La2PtSn3 (Imm2)

This crystal was derived from La2PdSi3 (Imm2; itself a constructed crystal) by replacing Pd by Pt, then replacing Si by Sn.

How was it computed?
Structure relaxed by r2SCAN in our DFT code. Also run on that structure: TM (VASP). Relaxed separately: PBEsol (our DFT code) and the machine-learned potential PET-OMAD-S.

Computing times, on virtual CPUs of a shared AMD EPYC server
Method | k-points | One run
r2SCAN (our DFT code) | 8×8×8 | 1.9 min on 1 CPU
PBEsol (our DFT code) | 8×8×8 | 1.7 min on 1 CPU
r2SCAN (our DFT code, second run) | 8×8×8 | 91 s on 1 CPU
TM (VASP) | 8×8×8 | not given
HSE06 (our DFT code) | 7×7×7 | 68 s on 8 CPUs
HISS (our DFT code) | 7×7×7 | 76 s on 8 CPUs
PET-OMAD-S | n/a | under 1 s on 1 CPU
One run is the wall time to compute the 6-atom cell from scratch, at fixed geometry with those k-points, plus any analysis of its bands, orbitals and charges, which differs between methods.

A machine-learned potential finds that this structure, once disturbed, distorts and gains at least 37 meV per atom. TM is Tao and Mo's meta-GGA, which comes from an expansion of the density matrix. The density of states is a broadened average over interpolated bands, and can be 20% or more from the value at the Fermi level itself.

What does the calculation predict?
Method | Formation energy (eV/atom) | Volume per atom (Å³) | Density of states at E_F (states/eV per atom) | Highest phonon at Γ (cm⁻¹)
r2SCAN | −0.873 | 28.26 | 0.49 | 215
PBEsol | −0.789 | 27.33 | 0.54 | 222
PET-OMAD-S | −0.802 | 27.45 | n/a | 223
TM | n/a | n/a | 0.56 | n/a

It has no band gap in r2SCAN. It has none in HSE06 or HISS either.

What is known of its stability?
At 0 K, r2SCAN finds it unstable, with imaginary vibration at the zone centre (down to 49i cm⁻¹).

Where are the atoms?
The crystal is orthorhombic (Imm2). Its primitive cell in JSON:
{"lattice_angstrom": [[-4.498, 0.0, 0.0], [0.0, 4.6063, 0.0], [2.249, -2.3031, -8.1825]], "species": ["Sn", "Sn", "Sn", "Pt", "La", "La"], "fractional": [[0.5689, 0.5689, 0.1379], [0.3394, 0.8394, 0.6788], [0.1693, 0.6693, 0.3386], [0.4113, 0.4113, 0.8227], [0.9921, 0.9921, 0.9842], [0.7541, 0.2541, 0.5083]]}